Relaxed structures: P6/mmm SrAg5(10-10) on Cmcm Fe3Al2Si4(021)

5 cells of SrAg5(10-10) on 3 of Fe3Al2Si4(021), with [1-216] along [100]; the film is strained by +1.8% and −4.0% in the plane and +1.1% along its normal. The learned potential PET-MAD placed the film on the substrate, for up to three pairs of terminations. DFT then relaxed up to 6 Å on each side of the interface, with the rest of the substrate held and the rest of the film rigid, and the same atoms of each slab alone.

The interface (75 Ag, 36 Al, 54 Fe, 72 Si and 15 Sr atoms), relaxed in r2SCAN+rVV10:
252
Lattice="10.862 0 0 -1.8103 11.6556 0 0 0 43.2" pbc="T T F"
Si -0.003 3.528 6.862
Si 3.618 3.528 6.862
Si 7.238 3.528 6.862
Si -0.002 0.119 7.154
Si 3.618 0.119 7.154
Si 7.239 0.119 7.154
Fe 1.808 2.12 7.399
Fe 5.429 2.12 7.399
Fe 9.05 2.12 7.399
Fe -0.003 5.584 8.13
Fe 3.618 5.584 8.13
Fe 7.239 5.584 8.13
Si 1.807 4.197 8.344
Si 5.428 4.197 8.344
Si 9.049 4.197 8.344
Si 1.81 6.971 8.524
Si 5.431 6.971 8.524
Si 9.051 6.971 8.524
Fe -0.004 11.633 8.597
Fe 3.617 11.633 8.597
Fe 7.238 11.633 8.597
Al -0.001 9.027 8.752
Al 3.62 9.027 8.752
Al 7.24 9.027 8.752
Si -0.001 1.729 8.854
Si 3.62 1.729 8.854
Si 7.241 1.729 8.854
Si 1.809 10.597 9.607
Si 5.43 10.597 9.607
Si 9.05 10.597 9.607
Fe 1.811 2.317 10.042
Fe 5.432 2.317 10.042
Fe 9.052 2.317 10.042
Al -0.001 4.123 10.178
Al 3.62 4.123 10.178
Al 7.24 4.123 10.178
Al 0 6.697 10.298
Al 3.621 6.697 10.298
Al 7.242 6.697 10.298
Fe 1.81 8.402 10.445
Fe 5.431 8.402 10.445
Fe 9.052 8.402 10.445
Si 1.81 0.086 10.904
Si 5.431 0.086 10.904
Si 9.051 0.086 10.904
Si 0.001 9.116 11.616
Si 3.621 9.116 11.616
Si 7.242 9.116 11.616
Al 0 1.691 11.664
Al 3.621 1.691 11.664
Al 7.242 1.691 11.664
Fe 1.809 10.749 11.936
Fe 5.43 10.749 11.936
Fe 9.05 10.749 11.936
Si 1.811 3.547 11.992
Si 5.431 3.547 11.992
Si 9.052 3.547 11.992
Si 1.811 6.608 12.036
Si 5.432 6.608 12.036
Si 9.053 6.608 12.036
Fe 0 5.241 12.423
Fe 3.621 5.241 12.423
Fe 7.241 5.241 12.423
Fe 1.81 8.643 13.196
Fe 5.431 8.643 13.196
Fe 9.052 8.643 13.196
Si 0 7.263 13.596
Si 3.621 7.263 13.596
Si 7.241 7.263 13.596
Si 0 10.353 13.628
Si 3.621 10.353 13.628
Si 7.241 10.353 13.628
Fe 0 3.127 13.708
Fe 3.621 3.127 13.708
Fe 7.241 3.127 13.708
Al 0 0.542 13.972
Al 3.621 0.542 13.972
Al 7.241 0.542 13.972
Si 1.81 4.759 14.013
Si 5.431 4.759 14.013
Si 9.052 4.759 14.013
Si 1.81 2.135 14.748
Si 5.431 2.135 14.748
Si 9.052 2.135 14.748
Fe 0 5.461 15.167
Fe 3.621 5.461 15.167
Fe 7.241 5.461 15.167
Al 1.81 7.218 15.368
Al 5.431 7.218 15.368
Al 9.052 7.218 15.368
Al 1.81 9.809 15.423
Al 5.431 9.809 15.423
Al 9.052 9.809 15.423
Fe 0 11.566 15.624
Fe 3.621 11.566 15.624
Fe 7.241 11.566 15.624
Si 0 3.236 16.043
Si 3.621 3.236 16.043
Si 7.241 3.236 16.043
Si -0.001 0.633 16.812
Si 3.622 0.605 16.793
Si 7.244 0.635 16.81
Al 1.805 4.837 16.795
Al 5.436 4.832 16.808
Al 9.05 4.826 16.828
Fe 1.809 2.231 17.058
Fe 5.43 2.237 17.061
Fe 9.048 2.235 17.07
Si -0.01 6.677 17.158
Si 3.627 6.659 17.16
Si 7.242 6.67 17.159
Si -0.003 9.797 17.219
Si 3.637 9.797 17.206
Si 7.239 9.802 17.22
Fe 1.816 8.411 17.571
Fe 5.434 8.397 17.59
Fe 9.049 8.403 17.591
Fe 1.815 0.14 18.389
Fe 9.051 0.148 18.395
Fe 5.444 0.152 18.38
Si 3.582 1.887 18.775
Fe 1.794 6.302 18.797
Si 1.858 10.404 18.81
Si -0.008 1.732 18.934
Si 7.279 1.732 18.942
Fe 5.451 6.273 18.861
Fe 9.033 6.293 18.858
Si 5.447 10.394 18.861
Si 9.025 10.408 18.854
Al 9.049 3.643 19.124
Al 1.761 3.688 19.085
Al 5.465 3.689 19.097
Si -0.018 7.927 19.178
Si 3.642 7.918 19.156
Si 7.237 7.907 19.174
Si 3.61 5.272 19.848
Si 7.258 5.245 19.946
Si -0.029 5.274 19.863
Fe 1.829 8.591 20.263
Fe 5.441 8.558 20.314
Fe 9.021 8.602 20.321
Al 0.075 10.352 20.535
Al 5.299 1.43 20.587
Fe 3.569 3.15 20.617
Fe 0.015 3.121 20.724
Fe 7.272 3.084 20.747
Al 3.673 10.354 20.698
Al 1.863 1.376 20.764
Al 7.214 10.335 20.757
Al 9.094 1.378 20.885
Si 1.778 6.392 21.077
Si 5.418 6.361 21.207
Si 9.039 6.419 21.202
Si 5.406 3.786 21.851
Si 1.794 3.801 22.002
Si 9.099 3.906 21.973
Al 3.576 7.911 21.958
Al -0.048 8.065 21.994
Fe 0.014 5.405 22.114
Al 7.207 7.904 22.109
Fe 3.548 5.335 22.156
Fe 7.227 5.341 22.244
Ag -1.435 10.402 22.562
Ag 6.136 0.507 22.701
Ag 1.937 9.885 22.722
Ag 0.493 1.556 23.022
Ag 5.266 9.542 23.042
Ag 3.682 2.037 23.052
Ag 8.859 0.077 23.185
Ag 7.485 2.713 23.555
Ag 1.535 6.862 23.696
Ag 9.42 6.556 24.053
Ag 2.411 -0.001 24.344
Ag -0.264 4.023 24.25
Ag 5.313 4.289 24.257
Ag 4.126 6.929 24.311
Ag 7.754 9.194 24.377
Ag 2.519 4.245 24.601
Ag 6.767 6.631 24.712
Ag -0.155 8.939 24.702
Ag 3.453 10.985 24.889
Ag 9.504 1.772 25.233
Ag 7.292 0.684 26.315
Sr 4.152 1.966 26.452
Ag 0.772 2.998 26.531
Sr 8.058 4.287 26.465
Ag 8.667 7.724 26.538
Ag 1.603 10.056 26.549
Ag 4.579 5.438 26.576
Sr 1.123 6.489 26.629
Sr 5.234 8.951 26.558
Sr -1.658 11.181 26.564
Ag 9.499 1.883 28.185
Ag 2.62 4.214 28.185
Ag 6.603 6.545 28.185
Ag -0.276 8.876 28.185
Ag 3.706 11.207 28.185
Ag 1.353 1.883 29.015
Ag 6.785 1.884 29.014
Ag -0.095 4.215 29.014
Ag 5.335 4.215 29.015
Ag 3.888 6.546 29.014
Ag 9.318 6.546 29.015
Ag 2.439 8.877 29.015
Ag 7.871 8.877 29.014
Ag 0.992 11.208 29.014
Ag 6.422 11.208 29.015
Ag 4.068 1.883 29.844
Ag 8.051 4.214 29.844
Ag 1.172 6.545 29.844
Ag 5.154 8.876 29.844
Ag -1.725 11.207 29.844
Ag 2.077 0.718 31.509
Sr 9.5 1.883 31.509
Ag 6.06 3.049 31.509
Sr 2.621 4.214 31.509
Ag -0.82 5.38 31.509
Sr 6.604 6.545 31.509
Ag 3.163 7.711 31.509
Sr -0.275 8.877 31.509
Ag 7.146 10.043 31.509
Sr 3.707 11.208 31.509
Ag 4.065 1.881 33.158
Ag 8.048 4.212 33.158
Ag 1.169 6.543 33.158
Ag 5.151 8.874 33.158
Ag -1.728 11.206 33.158
Ag 1.353 1.877 33.985
Ag 6.779 1.885 33.989
Ag -0.1 4.216 33.989
Ag 5.336 4.208 33.985
Ag 3.882 6.547 33.989
Ag 9.318 6.539 33.985
Ag 2.439 8.87 33.985
Ag 7.865 8.878 33.989
Ag 0.986 11.209 33.989
Ag 6.422 11.201 33.985
Ag 9.495 1.88 34.779
Ag 2.615 4.211 34.779
Ag 6.598 6.543 34.779
Ag -0.281 8.874 34.779
Ag 3.702 11.205 34.779
Ag 7.506 0.717 36.433
Sr 4.069 1.882 36.427
Ag 0.627 3.048 36.433
Sr 8.052 4.213 36.427
Ag 4.609 5.379 36.433
Sr 1.173 6.544 36.427
Ag 8.592 7.71 36.433
Sr 5.155 8.875 36.427
Ag 1.713 10.041 36.433
Sr -1.724 11.206 36.427

The strained slab of P6/mmm SrAg5(10-10) alone (75 Ag and 15 Sr atoms), relaxed in r2SCAN+rVV10:
90
Lattice="10.862 0 0 -1.8103 11.6556 0 0 0 26.88" pbc="T T F"
Ag 4.082 1.905 6.943
Ag 8.067 4.234 6.942
Ag 1.187 6.566 6.942
Ag 5.17 8.896 6.943
Ag -1.711 11.229 6.941
Ag 1.382 1.885 7.652
Ag 6.782 1.925 7.658
Ag 5.366 4.217 7.651
Ag -0.096 4.257 7.658
Ag 9.347 6.546 7.652
Ag 3.886 6.588 7.656
Ag 2.469 8.878 7.651
Ag 7.87 8.919 7.657
Ag 6.451 11.209 7.652
Ag 0.989 11.251 7.659
Ag 9.514 1.903 8.281
Ag 2.636 4.234 8.281
Ag 6.618 6.567 8.285
Ag -0.26 8.896 8.279
Ag 3.722 11.228 8.284
Sr -1.703 11.229 10.05
Ag 7.526 0.738 10.067
Sr 4.09 1.905 10.051
Ag 0.647 3.069 10.067
Sr 8.073 4.236 10.051
Ag 4.629 5.4 10.066
Sr 1.194 6.568 10.05
Ag 8.613 7.731 10.066
Sr 5.176 8.899 10.051
Ag 1.733 10.061 10.066
Ag 9.518 1.903 11.708
Ag 2.639 4.234 11.708
Ag 6.621 6.565 11.708
Ag -0.258 8.896 11.708
Ag 3.725 11.227 11.708
Ag 1.371 1.903 12.538
Ag 6.803 1.904 12.538
Ag -0.076 4.235 12.538
Ag 5.354 4.234 12.538
Ag 3.906 6.566 12.538
Ag 9.337 6.566 12.538
Ag 2.457 8.897 12.538
Ag 7.889 8.897 12.538
Ag 1.01 11.228 12.538
Ag 6.44 11.228 12.538
Ag 4.087 1.903 13.368
Ag 8.069 4.234 13.368
Ag 1.19 6.565 13.368
Ag 5.173 8.896 13.368
Ag -1.706 11.227 13.368
Ag 2.095 0.738 15.033
Sr 9.519 1.903 15.033
Ag 6.078 3.069 15.033
Sr 2.639 4.234 15.033
Ag -0.801 5.4 15.033
Sr 6.622 6.565 15.033
Ag 3.181 7.731 15.033
Sr -0.257 8.896 15.033
Ag 7.164 10.062 15.033
Sr 3.726 11.228 15.033
Ag 4.084 1.901 16.681
Ag 8.066 4.232 16.681
Ag 1.187 6.563 16.681
Ag 5.17 8.894 16.681
Ag -1.71 11.226 16.681
Ag 1.371 1.897 17.508
Ag 6.797 1.904 17.512
Ag -0.082 4.236 17.512
Ag 5.354 4.228 17.508
Ag 3.901 6.567 17.512
Ag 9.337 6.559 17.508
Ag 2.458 8.89 17.508
Ag 7.883 8.898 17.512
Ag 1.004 11.229 17.512
Ag 6.44 11.221 17.508
Ag 9.513 1.9 18.302
Ag 2.634 4.231 18.302
Ag 6.616 6.562 18.302
Ag -0.263 8.893 18.302
Ag 3.72 11.225 18.302
Ag 7.524 0.737 19.956
Sr 4.088 1.901 19.95
Ag 0.645 3.068 19.956
Sr 8.07 4.233 19.95
Ag 4.628 5.399 19.956
Sr 1.191 6.564 19.95
Ag 8.61 7.73 19.956
Sr 5.174 8.895 19.95
Ag 1.731 10.061 19.956
Sr -1.705 11.226 19.95

The interface (75 Ag, 36 Al, 54 Fe, 72 Si and 15 Sr atoms), relaxed in r2SCAN+rVV10:
252
Lattice="10.862 0 0 -1.8103 11.6556 0 0 0 43.2" pbc="T T F"
Fe -0.003 5.675 7.156
Fe 3.618 5.675 7.156
Fe 7.239 5.675 7.156
Si 1.807 4.217 7.327
Si 5.428 4.217 7.327
Si 9.049 4.217 7.327
Si 1.81 6.987 7.578
Si 5.431 6.987 7.578
Si 9.052 6.987 7.578
Fe -0.002 11.627 7.627
Fe 3.619 11.627 7.627
Fe 7.239 11.627 7.627
Al -0.001 8.996 7.741
Al 3.62 8.996 7.741
Al 7.24 8.996 7.741
Si 0.002 1.473 7.887
Si 3.623 1.473 7.887
Si 7.243 1.473 7.887
Si 1.81 10.59 8.555
Si 5.43 10.59 8.555
Si 9.051 10.59 8.555
Fe 1.811 2.381 8.955
Fe 5.431 2.381 8.955
Fe 9.052 2.381 8.955
Al -0.001 4.073 9.068
Al 3.62 4.073 9.068
Al 7.241 4.073 9.068
Al 0 6.672 9.323
Al 3.621 6.672 9.323
Al 7.241 6.672 9.323
Fe 1.81 8.398 9.47
Fe 5.431 8.398 9.47
Fe 9.051 8.398 9.47
Si 1.81 0.114 9.845
Si 5.431 0.114 9.845
Si 9.051 0.114 9.845
Si 0.001 9.137 10.606
Si 3.622 9.137 10.606
Si 7.242 9.137 10.606
Al 0.001 1.725 10.655
Al 3.621 1.725 10.655
Al 7.242 1.725 10.655
Si 1.811 3.611 10.919
Si 5.431 3.611 10.919
Si 9.052 3.611 10.919
Fe 1.81 10.758 10.918
Fe 5.43 10.758 10.918
Fe 9.051 10.758 10.918
Si 1.812 6.606 11.043
Si 5.433 6.606 11.043
Si 9.053 6.606 11.043
Fe 0.001 5.235 11.435
Fe 3.622 5.235 11.435
Fe 7.242 5.235 11.435
Fe 1.81 8.643 12.184
Fe 5.431 8.643 12.184
Fe 9.052 8.643 12.184
Si 0 7.263 12.584
Si 3.621 7.263 12.584
Si 7.241 7.263 12.584
Si 0 10.353 12.616
Si 3.621 10.353 12.616
Si 7.241 10.353 12.616
Fe 0 3.127 12.696
Fe 3.621 3.127 12.696
Fe 7.241 3.127 12.696
Al 0 0.542 12.96
Al 3.621 0.542 12.96
Al 7.241 0.542 12.96
Si 1.81 4.759 13.001
Si 5.431 4.759 13.001
Si 9.052 4.759 13.001
Si 1.81 2.135 13.737
Si 5.431 2.135 13.737
Si 9.052 2.135 13.737
Fe 0 5.461 14.156
Fe 3.621 5.461 14.156
Fe 7.241 5.461 14.156
Al 1.81 7.218 14.356
Al 5.431 7.218 14.356
Al 9.052 7.218 14.356
Al 1.81 9.809 14.411
Al 5.431 9.809 14.411
Al 9.052 9.809 14.411
Fe 0 11.566 14.612
Fe 3.621 11.566 14.612
Fe 7.241 11.566 14.612
Si 0 3.236 15.031
Si 3.621 3.236 15.031
Si 7.241 3.236 15.031
Si 0 0.612 15.766
Si 3.621 0.612 15.766
Si 7.241 0.612 15.766
Al 1.81 4.829 15.807
Al 5.431 4.829 15.807
Al 9.052 4.829 15.807
Fe 1.81 2.244 16.072
Fe 5.431 2.244 16.072
Fe 9.052 2.244 16.072
Si 0 6.673 16.151
Si 3.621 6.673 16.151
Si 7.241 6.673 16.151
Si 0 9.764 16.183
Si 3.621 9.764 16.183
Si 7.241 9.764 16.183
Fe 1.81 8.377 16.599
Fe 5.429 8.381 16.601
Fe 9.052 8.378 16.574
Fe 1.814 0.132 17.323
Fe 9.054 0.13 17.324
Fe 5.428 0.133 17.355
Si 9.067 10.397 17.709
Si 7.228 1.8 17.83
Si -0.005 1.883 17.773
Fe 9.042 6.276 17.849
Si 1.808 10.401 17.752
Si 5.421 10.414 17.772
Si 3.639 1.769 17.861
Fe 1.837 6.276 17.899
Fe 5.405 6.286 17.911
Al 1.849 3.697 18.138
Al 5.411 3.67 18.139
Al 9.024 3.697 18.112
Si 0.024 7.887 18.191
Si 3.623 7.895 18.212
Si 7.208 7.882 18.212
Si -0.001 5.268 18.93
Si 7.212 5.256 18.946
Si 3.634 5.237 19.026
Fe 9.057 8.58 19.277
Fe 1.816 8.622 19.373
Fe 5.416 8.66 19.379
Al 7.331 10.339 19.435
Al -0.02 10.339 19.47
Al 3.549 10.345 19.539
Al 1.754 1.316 19.576
Al 9.059 1.323 19.601
Al 5.479 1.319 19.721
Fe 0.018 3.084 19.744
Fe 3.628 2.995 19.826
Fe 7.218 3.027 19.774
Si 1.811 6.386 20.237
Si 9.02 6.417 20.177
Si 5.413 6.434 20.283
Si 9.049 3.851 20.83
Si 1.776 3.862 21.045
Si 5.476 3.922 21.009
Al -0.029 7.973 21.049
Si 5.502 10.326 21.058
Fe -0.061 5.374 21.225
Fe 7.256 5.414 21.204
Al 3.602 8.007 21.243
Si 9.048 9.885 21.206
Si 3.537 0.946 21.269
Si -0.008 1.445 21.319
Fe 3.591 5.34 21.316
Al 7.216 7.947 21.261
Si 1.722 10.083 21.352
Si 7.338 1.208 21.461
Fe -0.215 11.483 21.523
Fe 7.441 11.498 21.53
Fe 3.646 11.459 21.714
Ag 4.02 2.744 22.797
Ag 1.485 6.837 22.919
Ag 8.375 4.28 23.229
Ag 5.312 9.27 23.194
Ag 9.409 6.872 23.252
Ag 1.414 2.4 23.532
Ag -0.086 9.303 23.529
Ag 0.116 0.061 23.551
Ag 5.642 4.73 23.566
Ag 2.634 9.314 23.649
Ag 8 9.283 23.562
Ag 3.059 0.173 23.827
Ag 6.688 2.191 23.758
Ag 4.077 6.947 23.756
Ag 0.087 4.702 23.937
Ag 6.488 11.613 24.023
Ag 6.841 6.981 24.389
Ag 2.825 4.634 24.493
Ag 9.636 2.284 24.706
Ag 3.839 11.529 24.709
Sr 1.308 7.035 26.129
Ag 8.837 8.136 26.076
Sr 4.234 2.332 26.187
Ag 0.866 3.427 26.236
Ag 4.847 5.77 26.187
Ag 1.797 10.4 26.2
Ag 7.594 1.22 26.309
Sr 8.219 4.681 26.298
Sr 5.375 9.248 26.314
Sr -1.483 11.555 26.418
Ag 9.672 2.289 27.893
Ag 2.792 4.62 27.893
Ag 6.775 6.951 27.893
Ag -0.104 9.282 27.893
Ag 3.879 11.613 27.893
Ag 1.525 2.289 28.723
Ag 6.957 2.29 28.723
Ag 0.078 4.621 28.723
Ag 5.508 4.621 28.723
Ag 4.061 6.952 28.723
Ag 9.491 6.952 28.723
Ag 2.611 9.283 28.723
Ag 8.043 9.283 28.723
Ag 1.164 11.614 28.723
Ag 6.594 11.614 28.723
Ag 4.241 2.289 29.553
Ag 8.223 4.62 29.553
Ag 1.344 6.951 29.553
Ag 5.327 9.282 29.553
Ag -1.552 11.613 29.553
Ag 2.249 1.124 31.218
Sr 9.673 2.289 31.218
Ag 6.232 3.455 31.218
Sr 2.793 4.62 31.218
Ag -0.647 5.786 31.218
Sr 6.776 6.951 31.218
Ag 3.336 8.117 31.218
Sr -0.103 9.283 31.218
Ag 7.318 10.448 31.218
Sr 3.88 11.614 31.218
Ag 4.238 2.287 32.867
Ag 8.22 4.618 32.867
Ag 1.341 6.949 32.867
Ag 5.324 9.28 32.867
Ag -1.556 11.611 32.867
Ag 1.525 2.283 33.694
Ag 6.951 2.29 33.697
Ag 0.072 4.622 33.697
Ag 5.508 4.614 33.694
Ag 9.491 6.945 33.694
Ag 4.055 6.953 33.697
Ag 2.611 9.276 33.694
Ag 8.037 9.284 33.697
Ag 1.158 11.615 33.697
Ag 6.594 11.607 33.694
Ag 9.667 2.286 34.488
Ag 2.788 4.617 34.488
Ag 6.77 6.948 34.488
Ag -0.109 9.28 34.488
Ag 3.874 11.611 34.488
Ag 7.678 1.123 36.142
Sr 4.242 2.288 36.136
Ag 0.799 3.454 36.142
Sr 8.224 4.619 36.136
Ag 4.782 5.785 36.142
Sr 1.345 6.95 36.136
Ag 8.764 8.116 36.142
Sr 5.328 9.281 36.136
Ag 1.885 10.447 36.142
Sr -1.552 11.612 36.136

The interface (75 Ag, 36 Al, 54 Fe, 72 Si and 15 Sr atoms), relaxed in r2SCAN+rVV10:
252
Lattice="10.862 0 0 -1.8103 11.6556 0 0 0 43.2" pbc="T T F"
Fe 1.808 8.553 6.946
Fe 5.428 8.553 6.946
Fe 9.049 8.553 6.946
Al 1.806 5.977 7.191
Al 5.426 5.977 7.191
Al 9.047 5.977 7.191
Si 0.001 10.046 7.175
Si 3.622 10.046 7.175
Si 7.242 10.046 7.175
Si -0.002 7.516 7.848
Si 3.619 7.516 7.848
Si 7.24 7.516 7.848
Al 1.809 0.915 8.138
Al 5.429 0.915 8.138
Al 9.05 0.915 8.138
Al 1.81 3.51 8.336
Al 5.431 3.51 8.336
Al 9.051 3.51 8.336
Fe 1.811 10.804 8.309
Fe 5.431 10.804 8.309
Fe 9.052 10.804 8.309
Fe 0 5.314 8.743
Fe 3.621 5.314 8.743
Fe 7.242 5.314 8.743
Si 1.81 8.652 9.188
Si 5.43 8.652 9.188
Si 9.051 8.652 9.188
Si 1.811 5.96 9.908
Si 5.432 5.96 9.908
Si 9.052 5.96 9.908
Al 0 10.318 9.93
Al 3.621 10.318 9.93
Al 7.241 10.318 9.93
Si -0.001 0.58 10.065
Si 3.62 0.58 10.065
Si 7.24 0.58 10.065
Si 0.001 3.483 10.176
Si 3.622 3.483 10.176
Si 7.242 3.483 10.176
Fe -0.001 7.609 10.207
Fe 3.62 7.609 10.207
Fe 7.24 7.609 10.207
Fe 1.81 2.095 10.665
Fe 5.43 2.095 10.665
Fe 9.051 2.095 10.665
Fe -0.002 5.474 11.442
Fe 3.619 5.474 11.442
Fe 7.24 5.474 11.442
Si 1.809 4.099 11.816
Si 5.43 4.099 11.816
Si 9.051 4.099 11.816
Si 1.809 7.253 11.856
Si 5.43 7.253 11.856
Si 9.05 7.253 11.856
Fe 1.809 0.011 11.962
Fe 5.43 0.011 11.962
Fe 9.05 0.011 11.962
Si 0 1.617 12.228
Si 3.621 1.617 12.228
Si 7.241 1.617 12.228
Al -0.001 9.082 12.191
Al 3.619 9.082 12.191
Al 7.24 9.082 12.191
Si 1.81 10.648 12.963
Si 5.431 10.648 12.963
Si 9.052 10.648 12.963
Fe 1.81 2.318 13.382
Fe 5.431 2.318 13.382
Fe 9.052 2.318 13.382
Al 0 4.075 13.583
Al 3.621 4.075 13.583
Al 7.241 4.075 13.583
Al 0 6.667 13.638
Al 3.621 6.667 13.638
Al 7.241 6.667 13.638
Fe 1.81 8.424 13.838
Fe 5.431 8.424 13.838
Fe 9.052 8.424 13.838
Si 1.81 0.094 14.257
Si 5.431 0.094 14.257
Si 9.052 0.094 14.257
Al 0 1.687 15.034
Al 3.621 1.687 15.034
Al 7.241 1.687 15.034
Si 0 9.125 14.993
Si 3.621 9.125 14.993
Si 7.241 9.125 14.993
Fe 1.81 10.758 15.298
Fe 5.431 10.758 15.298
Fe 9.052 10.758 15.298
Si 1.81 3.531 15.378
Si 5.431 3.531 15.378
Si 9.052 3.531 15.378
Si 1.81 6.622 15.409
Si 5.431 6.622 15.409
Si 9.052 6.622 15.409
Fe 0 5.241 15.81
Fe 3.621 5.241 15.81
Fe 7.241 5.241 15.81
Fe 1.811 8.644 16.573
Fe 5.43 8.641 16.569
Fe 9.042 8.645 16.57
Si -0.004 7.268 16.997
Si 3.623 7.255 16.999
Si 7.235 7.251 16.974
Si 0.001 10.323 17.039
Si 3.621 10.333 17.037
Si 7.222 10.374 17.012
Fe 3.62 3.146 17.108
Fe 7.234 3.144 17.087
Fe 0.007 3.157 17.071
Al 0.004 0.534 17.353
Al 3.624 0.529 17.363
Al 7.226 0.556 17.363
Si 1.817 4.772 17.428
Si 5.42 4.758 17.427
Si 9.058 4.774 17.424
Si 1.809 2.132 18.135
Si 9.064 2.148 18.119
Si 5.423 2.133 18.164
Fe 7.235 5.443 18.579
Fe 0.002 5.507 18.577
Fe 3.627 5.474 18.604
Al 1.815 7.173 18.774
Al 5.458 7.179 18.764
Al 9.003 7.197 18.751
Al 1.82 9.767 18.844
Al 5.428 9.778 18.818
Al 9.013 9.792 18.813
Fe -0.002 11.553 18.971
Fe 3.641 11.556 19
Fe 7.204 11.607 18.983
Si 0.023 3.324 19.39
Si 7.273 3.25 19.406
Si 3.596 3.27 19.455
Si -0.005 0.604 20.145
Si 3.621 0.57 20.165
Si 7.218 0.597 20.31
Al 9.096 4.877 20.338
Fe 1.754 2.256 20.419
Fe 9.129 2.28 20.404
Al 5.437 4.759 20.401
Fe 5.456 2.233 20.455
Al 1.795 4.888 20.451
Si 7.206 6.803 20.548
Si -0.068 7.003 20.512
Si 3.678 6.98 20.541
Si -0.049 9.662 20.634
Si 7.215 9.86 20.602
Si 3.646 9.63 20.676
Fe 1.79 8.294 20.916
Fe 5.538 8.383 20.893
Fe 8.899 8.354 20.916
Fe 5.339 0.005 21.644
Fe 1.836 0.126 21.572
Fe 9.059 0.183 21.671
Si 3.564 2.235 21.88
Si 7.394 2.438 21.861
Si 1.776 10.239 22.108
Si 9.047 10.382 22.125
Si 5.414 10.392 22.222
Si 0.011 1.659 22.274
Ag 5.486 6.122 22.628
Ag 9.49 3.901 22.749
Ag 2.693 6.311 22.825
Ag 1.493 3.788 22.913
Ag -0.084 6.31 22.98
Ag 7.012 8.379 23.136
Ag 5.586 1.841 23.441
Ag 6.941 4.109 23.947
Ag 4.298 8.419 23.912
Ag -0.031 10.931 23.945
Ag -1.303 8.565 23.995
Ag 8.388 1.665 24.109
Ag 2.984 1.703 24.276
Ag 4.12 4.26 24.311
Ag 1.476 8.467 24.28
Ag 8.017 10.892 24.311
Ag 2.706 11.048 24.282
Ag 8.31 6.28 24.599
Ag 0.282 1.735 24.842
Ag 5.339 10.938 24.8
Sr 2.766 6.309 26.327
Sr 9.691 4.069 26.355
Ag 6.188 5.183 26.364
Ag -0.536 7.459 26.374
Sr 6.792 8.584 26.441
Sr 5.696 1.737 26.53
Ag 2.228 2.96 26.499
Ag 3.395 9.642 26.466
Ag 9.104 0.562 26.553
Sr -0.075 10.969 26.765
Ag 0.268 1.672 28.133
Ag 4.25 4.003 28.133
Ag 8.233 6.334 28.133
Ag 1.354 8.665 28.133
Ag 5.337 10.996 28.133
Ag 2.983 1.672 28.963
Ag 8.415 1.673 28.962
Ag 1.536 4.004 28.962
Ag 6.966 4.003 28.963
Ag 0.086 6.335 28.963
Ag 5.518 6.335 28.962
Ag 4.069 8.666 28.963
Ag 9.501 8.666 28.962
Ag 2.622 10.997 28.962
Ag 8.052 10.997 28.963
Ag 5.699 1.672 29.792
Ag 9.681 4.003 29.792
Ag 2.802 6.334 29.792
Ag 6.785 8.665 29.792
Ag -0.095 10.996 29.792
Ag 3.707 0.507 31.457
Sr 0.269 1.672 31.457
Ag 7.69 2.838 31.457
Sr 4.251 4.003 31.457
Ag 0.811 5.169 31.457
Sr 8.234 6.334 31.457
Ag 4.793 7.5 31.457
Sr 1.355 8.665 31.457
Ag 8.776 9.831 31.457
Sr 5.338 10.996 31.457
Ag 5.695 1.67 33.106
Ag 9.678 4.001 33.106
Ag 2.799 6.332 33.106
Ag 6.782 8.663 33.106
Ag -0.098 10.994 33.106
Ag 2.983 1.665 33.933
Ag 8.409 1.673 33.937
Ag 1.53 4.004 33.937
Ag 6.966 3.997 33.933
Ag 0.087 6.328 33.933
Ag 5.513 6.336 33.937
Ag 4.069 8.659 33.933
Ag 9.495 8.667 33.937
Ag 2.616 10.998 33.937
Ag 8.052 10.99 33.933
Ag 0.263 1.669 34.727
Ag 4.246 4 34.727
Ag 8.228 6.331 34.727
Ag 1.349 8.662 34.727
Ag 5.332 10.993 34.727
Ag 9.136 0.506 36.381
Sr 5.699 1.67 36.375
Ag 2.257 2.837 36.381
Sr 9.682 4.002 36.375
Ag 6.239 5.168 36.381
Sr 2.803 6.333 36.375
Ag -0.64 7.499 36.381
Sr 6.786 8.664 36.375
Ag 3.343 9.83 36.381
Sr -0.094 10.995 36.375
